Relaxed crystal structures

V2Co (P42/mnm), relaxed in r2SCAN:
{"group": "P4_2/mnm", "cell": {"a": 8.887, "c": 4.579}, "sites": [["V", "4f", 0.393, 0.393, 0], ["V", "8i", 0.1261, 0.4641, 0], ["V", "8j", 0.1796, 0.1796, 0.2523], ["Co", "2a", 0, 0, 0], ["Co", "8i", 0.0685, 0.7428, 0]]}

V2Co (I4/mmm), relaxed in r2SCAN:
{"group": "I4/mmm", "cell": {"a": 2.92, "c": 8.737}, "sites": [["Co", "2a", 0, 0, 0], ["V", "4e", 0, 0, 0.3364]]}

CoGa2 (Fddd), relaxed in r2SCAN:
{"group": "Fddd", "origin": 2, "cell": {"a": 4.725, "b": 8.795, "c": 16.207}, "sites": [["Co", "16g", 0.125, 0.125, 0.2553], ["Ga", "16f", 0.125, 0.2767, 0.125], ["Ga", "16g", 0.125, 0.125, 0.5238]]}
